Relaxed structures: Fm-3m Au(111) on Pbam Bi2Al4O9(010)

12 cells of Au(111) on 2 of Bi2Al4O9(010), with [10-1] along [001]; the film is strained by +1.9% and −2.4% in the plane and +0.3% along its normal. The learned potential PET-MAD placed the film on the substrate, for up to three pairs of terminations. DFT then relaxed up to 6 Å on each side of the interface, with the rest of the substrate held and the rest of the film rigid, and the same atoms of each slab alone.

The interface (Al40Au60Bi20O90), relaxed in r2SCAN+rVV10:
210
Lattice="5.6766 0 0 0 15.3909 0 0 0 48" pbc="T T F"
Bi 5.572 1.95 7.28
Bi 5.572 9.645 7.28
O 1.671 2.85 7.526
O 1.671 10.545 7.526
O 4.438 3.17 8.453
O 4.438 10.865 8.453
Al 2.818 2.617 8.811
Al 2.818 10.312 8.811
O 0.07 0.734 9.037
O 0.07 8.429 9.037
O 2.887 0.828 9.099
O 2.887 8.524 9.099
Al 1.49 7.62 9.965
Al 4.265 7.638 9.973
Al 1.49 15.315 9.965
Al 4.265 15.334 9.973
O 2.351 3.442 10.282
O 2.864 6.432 10.343
O 2.351 11.138 10.282
O 2.864 14.128 10.343
O 0.027 6.534 10.426
O 0.027 14.229 10.426
Bi 0.128 2.687 11.168
Al 2.767 4.877 11.183
Bi 0.128 10.382 11.168
Al 2.767 12.573 11.183
O 1.446 0.922 11.52
O 4.269 0.934 11.511
O 1.446 8.617 11.52
O 4.269 8.629 11.511
O 4.231 4.781 12.209
O 4.231 12.477 12.209
O 1.386 4.856 12.3
O 1.386 12.552 12.3
Al 2.868 1.151 12.595
Bi 5.615 6.415 12.568
Al 2.868 8.847 12.595
Bi 5.615 14.111 12.568
O 2.83 2.782 13.221
O 2.83 10.477 13.221
O 0 2.746 13.356
O 0 10.442 13.356
O 2.838 0 13.91
Al 1.477 3.848 13.91
Al 4.199 3.848 13.91
O 2.838 7.695 13.91
Al 1.477 11.543 13.91
Al 4.199 11.543 13.91
O 0 4.949 14.464
O 0 12.645 14.464
O 2.838 4.905 14.616
O 2.838 12.601 14.616
Bi 0 1.285 15.247
Al 2.838 6.551 15.223
Bi 0 8.98 15.247
Al 2.838 14.246 15.223
O 1.421 2.874 15.58
O 4.256 2.874 15.58
O 1.421 10.569 15.58
O 4.256 10.569 15.58
O 1.421 6.722 16.291
O 4.256 6.722 16.291
O 1.421 14.417 16.291
O 4.256 14.417 16.291
Al 2.838 2.703 16.647
Bi 0 5.132 16.623
Al 2.838 10.398 16.647
Bi 0 12.828 16.623
O 2.838 1.058 17.255
O 2.838 8.753 17.255
O 0 1.102 17.406
O 0 8.797 17.406
Al 1.477 0 17.961
Al 4.199 0 17.961
O 2.838 3.848 17.961
Al 1.477 7.695 17.961
Al 4.199 7.695 17.961
O 2.838 11.543 17.961
O 0 6.594 18.515
O 0 14.289 18.515
O 2.838 6.638 18.666
O 2.838 14.333 18.666
Bi 0 2.563 19.298
Al 2.838 4.992 19.274
Bi 0 10.259 19.298
Al 2.838 12.688 19.274
O 1.421 0.974 19.631
O 4.256 0.974 19.631
O 1.421 8.669 19.631
O 4.256 8.669 19.631
O 1.421 4.821 20.342
O 4.256 4.821 20.342
O 1.421 12.517 20.342
O 4.256 12.517 20.342
Al 2.838 1.145 20.698
Bi 0 6.411 20.674
Al 2.838 8.84 20.698
Bi 0 14.106 20.674
O 2.838 2.79 21.306
O 2.838 10.486 21.306
O 0 2.746 21.457
O 0 10.442 21.457
O 2.838 0 22.011
Al 1.477 3.848 22.011
Al 4.199 3.848 22.011
O 2.838 7.695 22.011
Al 1.477 11.543 22.011
Al 4.199 11.543 22.011
O 5.659 4.943 22.605
O 0.018 12.638 22.606
O 2.84 4.908 22.706
O 2.837 12.603 22.706
Al 2.785 6.543 23.319
Al 2.893 14.238 23.319
Bi 0.085 1.287 23.37
Bi 5.593 8.982 23.37
O 4.304 2.834 23.633
O 1.373 10.53 23.633
O 1.47 2.905 23.723
O 4.208 10.6 23.722
O 1.377 6.768 24.39
O 4.191 6.764 24.408
O 1.487 14.46 24.408
O 4.302 14.463 24.39
Al 2.932 2.811 24.753
Bi 5.539 5.024 24.771
Al 2.746 10.506 24.753
Bi 0.139 12.72 24.772
O 0.063 1.16 25.524
O 5.615 8.856 25.524
O 2.904 1.246 25.589
O 2.775 8.941 25.588
O 3.327 4.234 25.686
O 2.352 11.93 25.686
Al 4.302 0.038 25.937
Al 1.376 7.734 25.937
Al 1.534 0.061 25.964
Al 4.144 7.756 25.964
O 2.747 6.841 26.836
O 5.563 6.869 26.793
O 2.932 14.536 26.836
O 0.116 14.565 26.795
Al 2.826 5.055 27.145
Al 2.855 12.751 27.144
O 1.212 4.479 27.498
O 4.47 12.175 27.496
O 3.949 4.81 28.479
O 1.735 12.505 28.479
Bi 0.085 5.758 28.629
Bi 5.598 13.452 28.63
Au 3.579 4.474 31.048
Au 2.136 12.172 31.044
Au 2.187 1.911 31.082
Au 5.009 1.927 31.109
Au 0.713 9.623 31.11
Au 3.535 9.606 31.082
Au 0.772 4.403 31.218
Au 2.143 7.075 31.163
Au 4.959 7.134 31.209
Au 4.943 12.097 31.22
Au 0.766 14.829 31.207
Au 3.58 14.771 31.163
Au 3.578 2.844 33.495
Au 2.174 5.386 33.518
Au 4.995 5.38 33.515
Au 2.147 10.54 33.494
Au 0.728 13.075 33.514
Au 3.549 13.082 33.519
Au 2.164 0.27 33.562
Au 4.989 0.254 33.551
Au 0.74 2.798 33.559
Au 0.737 7.95 33.551
Au 3.561 7.966 33.562
Au 4.986 10.493 33.56
Au 0.735 1.147 35.892
Au 3.573 1.147 35.892
Au 2.154 3.712 35.892
Au 4.992 3.712 35.892
Au 0.735 6.277 35.892
Au 3.573 6.277 35.892
Au 2.154 8.842 35.892
Au 4.992 8.842 35.892
Au 0.735 11.408 35.892
Au 3.573 11.408 35.892
Au 2.154 13.973 35.892
Au 4.992 13.973 35.892
Au 2.155 2.015 38.271
Au 4.993 2.015 38.271
Au 0.736 4.581 38.271
Au 3.574 4.581 38.271
Au 2.155 7.146 38.271
Au 4.993 7.146 38.271
Au 0.736 9.711 38.271
Au 3.574 9.711 38.271
Au 2.155 12.276 38.271
Au 4.993 12.276 38.271
Au 0.736 14.841 38.271
Au 3.574 14.841 38.271
Au 2.156 0.314 40.709
Au 4.994 0.314 40.709
Au 0.737 2.879 40.709
Au 3.575 2.879 40.709
Au 2.156 5.444 40.709
Au 4.994 5.444 40.709
Au 0.737 8.009 40.709
Au 3.575 8.009 40.709
Au 2.156 10.574 40.709
Au 4.994 10.574 40.709
Au 0.737 13.139 40.709
Au 3.575 13.139 40.709

The strained slab of Fm-3m Au(111) alone (Au60), relaxed in r2SCAN+rVV10:
60
Lattice="5.6766 0 0 0 15.3909 0 0 0 23.04" pbc="T T F"
Au 2.166 1.926 6.772
Au 5.004 1.926 6.772
Au 0.749 4.491 6.771
Au 3.587 4.491 6.771
Au 2.168 7.056 6.771
Au 5.006 7.056 6.771
Au 0.748 9.621 6.771
Au 3.587 9.62 6.771
Au 2.168 12.185 6.772
Au 5.006 12.185 6.772
Au 0.748 14.751 6.773
Au 3.587 14.751 6.773
Au 2.167 0.257 9.166
Au 5.005 0.257 9.166
Au 0.746 2.822 9.166
Au 3.584 2.822 9.166
Au 2.165 5.387 9.166
Au 5.003 5.387 9.166
Au 0.746 7.952 9.166
Au 3.584 7.952 9.166
Au 2.165 10.517 9.167
Au 5.003 10.517 9.166
Au 0.746 13.082 9.167
Au 3.584 13.082 9.166
Au 0.744 1.138 11.525
Au 3.582 1.138 11.525
Au 2.163 3.703 11.525
Au 5.001 3.703 11.525
Au 0.744 6.268 11.525
Au 3.582 6.268 11.525
Au 2.163 8.833 11.525
Au 5.001 8.833 11.525
Au 0.744 11.398 11.525
Au 3.582 11.398 11.525
Au 2.163 13.963 11.525
Au 5.001 13.963 11.525
Au 2.164 2.006 13.903
Au 5.002 2.006 13.903
Au 0.745 4.571 13.903
Au 3.583 4.571 13.903
Au 2.164 7.136 13.903
Au 5.002 7.136 13.903
Au 0.745 9.702 13.903
Au 3.583 9.702 13.903
Au 2.164 12.267 13.903
Au 5.002 12.267 13.903
Au 0.745 14.832 13.903
Au 3.583 14.832 13.903
Au 2.165 0.304 16.342
Au 5.004 0.304 16.342
Au 0.746 2.869 16.342
Au 3.585 2.869 16.342
Au 2.165 5.435 16.342
Au 5.004 5.435 16.342
Au 0.746 8 16.342
Au 3.585 8 16.342
Au 2.165 10.565 16.342
Au 5.004 10.565 16.342
Au 0.746 13.13 16.342
Au 3.585 13.13 16.342
